Relaxed crystal structures

Al2ReO6 (P-31m), relaxed in r2SCAN:
{"group": "P-31m", "cell": {"a": 4.755, "c": 4.252}, "sites": [["Re", "1a", 0, 0, 0], ["Al", "2d", "1/3", "2/3", 0.5], ["O", "6k", 0.3303, 0, 0.2606]]}
